Relaxed structures from a DFT study of these cases:
- tetrakis(dimethylamido)molybdenum adsorbed on a full inhibitor layer of aniline (bound by aniline + OH* → C6H6N* + H2O; 4.5 per nm²) on amorphous Al2O3 with 7.2 OH per nm²
- the reaction [C6H5N]H* + Mo(NMe2)4 → [C6H5N]Mo(NMe2)3* + HNMe2 (Mo(NMe2)4 = tetrakis(dimethylamido)molybdenum) at a full inhibitor layer of aniline (bound by aniline + OH* → C6H6N* + H2O; 4.5 per nm²) on amorphous Al2O3 with 7.2 OH per nm²
- the reaction O-H* + Mo(NMe2)4 → O-Mo(NMe2)3* + HNMe2 (Mo(NMe2)4 = tetrakis(dimethylamido)molybdenum) at a full inhibitor layer of aniline (bound by aniline + OH* → C6H6N* + H2O; 4.5 per nm²) on amorphous Al2O3 with 7.2 OH per nm²
- tetrakis(dimethylamido)molybdenum adsorbed on a full inhibitor layer of aniline (bound by aniline + OH* → C6H6N* + H2O; 4.5 per nm²), less one molecule per cell, on amorphous Al2O3 with 7.2 OH per nm²
- the reaction [C6H5N]H* + Mo(NMe2)4 → [C6H5N]Mo(NMe2)3* + HNMe2 (Mo(NMe2)4 = tetrakis(dimethylamido)molybdenum) at a full inhibitor layer of aniline (bound by aniline + OH* → C6H6N* + H2O; 4.5 per nm²), less one molecule per cell, on amorphous Al2O3 with 7.2 OH per nm²
- the reaction O-H* + Mo(NMe2)4 → O-Mo(NMe2)3* + HNMe2 (Mo(NMe2)4 = tetrakis(dimethylamido)molybdenum) at a full inhibitor layer of aniline (bound by aniline + OH* → C6H6N* + H2O; 4.5 per nm²), less one molecule per cell, on amorphous Al2O3 with 7.2 OH per nm²

They can include metastable forms and reference structures, such as a clean host or a free molecule. Learned potentials proposed many of the starting structures, and made any amorphous part.

A slab (Al36C30H51MoN7O57), relaxed in r2SCAN+rVV10 with the first 52 atoms held:
182
Lattice="10.3634 0 0 -0.0736 10.699 0 0 0 32.5" pbc="T T F"
H 0.559 4.656 6
H 9.607 0.713 6.199
H 5.632 10.403 6.731
O 0.467 5.129 6.829
O 9.748 10.666 6.761
H 9.216 6.821 7.071
O 5.081 10.394 7.52
H 5.85 3.325 7.611
H 1.074 0.032 7.696
O 8.667 6.339 7.703
O 9.895 2.857 7.856
O 7.309 9.059 7.923
O 7.394 1.112 8.008
O 5.21 2.731 8.013
O 2.407 3.369 8.13
Al 9.449 4.684 8.081
Al 1.776 5.05 8.104
O 2.843 6.349 8.106
Al 8.641 10.293 8.097
O 1.708 0.529 8.281
Al 1.059 2.227 8.485
Al 5.694 1.061 8.626
O 7.882 4.029 8.639
O 9.609 8.793 8.656
Al 8.473 2.212 8.85
Al 5.698 9.097 8.78
Al 8.071 7.672 8.858
O 3.776 9.044 9.201
Al 3.864 3.176 9.336
O 0.419 4.942 9.326
O 9.387 0.712 9.424
Al 3.141 7.388 9.432
O 4.031 1.361 9.509
O 6.329 7.542 9.528
Al 2.936 10.63 9.5
O 5.972 10.427 9.972
Al 6.879 4.149 10.114
O 0.801 2.328 10.245
O 5.134 4.168 10.174
Al 10.305 8.272 10.16
O 1.593 7.613 10.329
O 9.011 7.104 10.36
O 7.605 2.534 10.503
O 2.728 4.054 10.619
Al 0.226 0.58 10.739
O 4.096 6.629 10.674
Al 0.954 4.024 10.781
O 1.936 10.629 10.955
O 7.274 5.504 11.122
Al 5.875 6.843 11.183
O 9.971 9.604 11.252
Al 4.009 4.947 11.604
Al 5.883 10.11 11.635
Al 8.898 5.909 11.704
O 10.069 4.534 11.962
Al 8.017 1.808 12.091
Al 1.996 7.297 12.08
O 9.735 1.305 12.223
O 6.375 8.446 12.194
O 4.389 10.534 12.493
O 6.885 0.534 12.588
O 2.494 5.689 12.563
O 5.238 5.965 12.621
O 4.517 3.568 12.739
O 0.286 7.444 12.671
Al 2.54 10.404 12.692
Al 10.094 9.145 12.899
O 2.725 8.56 13.08
O 7.629 3.124 13.165
O 2.312 1.409 13.303
O 8.621 5.904 13.511
O 0.865 10.232 13.582
Al 6.016 3.377 13.728
Al 0.344 1.224 13.772
Al 3.524 2.534 13.754
Al 9.693 4.298 13.86
Al 7.09 8.508 13.869
Al 5.394 0.226 14.014
O 8.834 8.593 13.957
Al 2.251 5.431 14.296
Al 5.142 6.157 14.323
O 5.113 1.916 14.445
O 0.242 2.874 14.435
Al 9.949 7.024 14.424
O 0.544 5.51 14.53
O 2.558 3.737 14.589
H 1.587 3.342 14.692
O 6.515 7.142 14.791
O 6.634 9.967 14.811
O 6.041 4.72 14.899
O 3.506 6.612 14.873
O 3.93 9.979 14.906
O 9.354 0.888 14.989
Al 2.853 8.372 14.951
Al 7.658 5.614 15.1
O 1.012 7.988 15.229
O 8.63 4.128 15.382
H 6.767 2.002 15.823
Al 8.009 10.658 15.765
O 8.877 6.731 15.933
H 3.914 10.093 15.877
Al 9.191 2.511 15.976
H 0.994 7.773 16.174
H 8.623 7.598 16.324
N 7.431 1.602 16.488
H 5.338 7.537 16.641
H 9.805 9.517 16.57
N 2.953 8.672 16.871
N 8.837 9.433 16.879
H 4.212 1.636 16.979
H 1.825 0.967 17.083
C 3.448 2.389 17.108
C 2.115 2.014 17.154
H 4.858 4.009 17.247
C 3.816 3.722 17.261
H 2.176 9.184 17.274
C 1.101 2.966 17.368
C 2.825 4.678 17.436
H 5.856 10.284 17.355
C 1.487 4.315 17.463
N 10.125 2.564 17.561
H 0.712 5.062 17.595
H 3.098 5.715 17.568
C 4.861 7.371 17.598
C 6.717 1.55 17.74
C 3.633 7.997 17.867
C 5.974 0.413 18.059
H 6.418 6.085 18.293
C 8.843 9.18 18.258
H 7.27 3.518 18.354
H 6.753 8.74 18.394
H 8.45 5.108 18.477
C 5.477 6.564 18.542
H 0.588 9.508 18.493
C 6.715 2.624 18.614
C 7.675 8.835 18.94
H 9.217 6.592 19.024
C 10.036 9.204 18.992
C 3.126 7.874 19.175
C 5.276 0.332 19.255
C 8.84 5.62 19.361
H 2.199 8.374 19.428
H 4.65 10.128 19.495
Mo 9.969 2.96 19.57
H 2.434 0.772 19.767
C 5.993 2.562 19.801
C 4.931 6.396 19.808
H 3.318 2.94 19.936
H 8.792 0.653 20.039
N 9.896 4.829 19.962
C 5.288 1.41 20.13
H 8.016 5.814 20.064
C 3.764 7.086 20.121
H 2.295 4.338 20.208
N 1.314 2.475 20.332
C 7.685 8.591 20.304
C 10.051 8.908 20.348
H 0.802 0.45 20.397
H 0.984 6.31 20.399
C 1.679 1.083 20.508
C 2.482 3.319 20.531
H 5.998 3.409 20.475
H 5.417 5.766 20.543
H 6.75 8.346 20.796
C 0.301 5.616 20.91
H 0.626 8.929 20.891
C 8.545 1.091 21.018
N 8.658 2.524 20.965
C 8.872 8.622 21.023
H 4.739 1.358 21.062
H 3.331 6.995 21.111
H 7.52 0.765 21.24
H 2.105 0.898 21.507
H 9.991 6.224 21.525
H 2.802 3.329 21.586
H 0.876 4.969 21.567
H 9.216 0.647 21.768
H 8.53 4.241 22.14
H 8.881 8.423 22.087
C 8.478 3.157 22.245
H 7.494 2.895 22.665
H 9.237 2.849 22.984

A slab (Al36C32H58MoN8O57), relaxed in r2SCAN+rVV10 with the first 52 atoms held:
192
Lattice="10.3634 0 0 -0.0736 10.699 0 0 0 32.5" pbc="T T F"
H 0.559 4.656 6
H 9.607 0.713 6.199
H 5.632 10.403 6.731
O 0.467 5.129 6.829
O 9.748 10.666 6.761
H 9.216 6.821 7.071
O 5.081 10.394 7.52
H 5.85 3.325 7.611
H 1.074 0.032 7.696
O 8.667 6.339 7.703
O 9.895 2.857 7.856
O 7.309 9.059 7.923
O 7.394 1.112 8.008
O 5.21 2.731 8.013
O 2.407 3.369 8.13
Al 9.449 4.684 8.081
Al 1.776 5.05 8.104
O 2.843 6.349 8.106
Al 8.641 10.293 8.097
O 1.708 0.529 8.281
Al 1.059 2.227 8.485
Al 5.694 1.061 8.626
O 7.882 4.029 8.639
O 9.609 8.793 8.656
Al 8.473 2.212 8.85
Al 5.698 9.097 8.78
Al 8.071 7.672 8.858
O 3.776 9.044 9.201
Al 3.864 3.176 9.336
O 0.419 4.942 9.326
O 9.387 0.712 9.424
Al 3.141 7.388 9.432
O 4.031 1.361 9.509
O 6.329 7.542 9.528
Al 2.936 10.63 9.5
O 5.972 10.427 9.972
Al 6.879 4.149 10.114
O 0.801 2.328 10.245
O 5.134 4.168 10.174
Al 10.305 8.272 10.16
O 1.593 7.613 10.329
O 9.011 7.104 10.36
O 7.605 2.534 10.503
O 2.728 4.054 10.619
Al 0.226 0.58 10.739
O 4.096 6.629 10.674
Al 0.954 4.024 10.781
O 1.936 10.629 10.955
O 7.274 5.504 11.122
Al 5.875 6.843 11.183
O 9.971 9.604 11.252
Al 4.009 4.947 11.604
Al 5.874 10.096 11.628
Al 8.898 5.916 11.706
O 10.066 4.539 11.96
Al 8.025 1.808 12.093
Al 1.987 7.294 12.074
O 9.741 1.304 12.239
O 6.379 8.451 12.219
O 2.478 5.678 12.546
O 4.39 10.547 12.496
O 6.89 0.522 12.575
O 5.243 5.962 12.611
O 0.278 7.436 12.657
Al 2.542 10.416 12.673
O 4.49 3.586 12.788
Al 10.105 9.147 12.902
O 2.718 8.564 13.061
O 7.638 3.127 13.168
O 2.339 1.409 13.333
O 8.615 5.906 13.512
O 0.871 10.248 13.573
Al 6.022 3.379 13.729
Al 0.358 1.237 13.802
Al 3.537 2.529 13.84
Al 9.678 4.305 13.859
Al 7.104 8.531 13.909
Al 5.489 0.214 13.978
O 8.851 8.588 13.962
Al 2.241 5.403 14.268
Al 5.149 6.16 14.308
O 5.164 1.889 14.419
O 0.254 2.905 14.426
Al 9.954 7.033 14.423
O 0.541 5.512 14.544
O 2.571 3.742 14.696
H 1.594 3.345 14.757
O 3.499 6.559 14.849
O 6.498 7.159 14.809
O 6.744 10.03 14.845
O 6.04 4.724 14.903
Al 2.879 8.311 14.922
O 4.225 9.668 14.868
O 9.398 0.925 15.06
Al 7.648 5.635 15.101
O 1.02 8.003 15.179
O 8.634 4.158 15.403
H 4.465 9.632 15.808
Al 8.134 0.009 15.862
H 6.825 2.033 15.919
O 8.861 6.758 15.919
Al 9.246 2.57 16.043
H 3.496 0.511 16.079
H 1.039 7.863 16.141
H 8.61 7.615 16.337
H 1.077 0.622 16.473
C 3.094 1.371 16.585
N 7.51 1.665 16.584
H 9.788 9.454 16.642
C 1.725 1.44 16.78
H 4.997 2.322 16.815
H 4.619 6.488 16.831
N 2.905 8.563 16.837
C 3.949 2.373 17.022
N 8.826 9.441 16.985
H 2.396 9.389 17.142
C 1.149 2.561 17.428
H 1.153 6.044 17.38
N 10.169 2.726 17.638
C 3.428 3.451 17.717
H 9.604 4.931 17.657
C 4.53 6.999 17.777
H 0.014 7.332 17.824
C 6.915 1.826 17.884
C 2.064 3.542 17.888
C 3.642 8.082 17.9
H 6.083 10.524 17.944
H 7.419 3.893 18.026
H 4.076 4.23 18.099
C 0.504 6.421 18.171
H 1.685 4.452 18.344
H 8.121 6.599 18.356
C 8.898 9.4 18.398
C 6.226 0.771 18.47
C 6.903 3.067 18.503
N 9.868 5.399 18.524
H 0.627 9.868 18.46
H 5.922 5.697 18.706
H 6.849 8.818 18.709
C 5.257 6.536 18.86
H 1.114 6.674 19.036
H 1.947 0.831 19.112
C 8.678 6.024 19.102
C 10.119 9.604 19.052
C 3.522 8.652 19.185
C 7.79 9.069 19.181
H 2.843 9.487 19.318
H 8.033 5.26 19.529
C 5.583 0.93 19.684
C 6.222 3.242 19.7
Mo 0.207 3.481 19.731
H 3.216 1.752 19.899
H 8.974 6.713 19.888
H 5.064 0.089 20.125
H 8.89 1.138 20.103
C 2.271 1.227 20.07
H 3.031 5.604 20.15
C 5.128 7.107 20.119
H 6.204 4.211 20.182
C 5.575 2.174 20.302
C 4.244 8.171 20.266
C 10.236 9.462 20.425
H 3.029 3.873 20.508
N 1.27 2.088 20.65
C 7.898 8.985 20.563
H 2.492 0.386 20.742
N 9.038 3.099 20.849
N 1.174 4.828 20.829
C 2.632 4.836 20.827
H 0.837 9.608 20.896
C 8.738 1.685 21.032
H 5.685 6.721 20.964
H 1.112 6.947 21.056
H 7.015 8.741 21.14
H 5.062 2.312 21.247
H 4.106 8.633 21.239
C 9.121 9.162 21.197
H 7.704 1.535 21.351
C 0.72 6.022 21.508
H 10.001 6.093 21.523
H 8.411 4.952 21.631
H 9.398 1.244 21.789
H 3.026 5.068 21.828
C 8.476 3.903 21.916
C 1.44 2.135 22.093
H 7.469 3.556 22.178
H 9.203 9.073 22.273
H 2.42 2.554 22.368
H 1.39 1.127 22.528
H 0.676 2.756 22.556
H 1.073 6.019 22.552
H 9.086 3.844 22.829
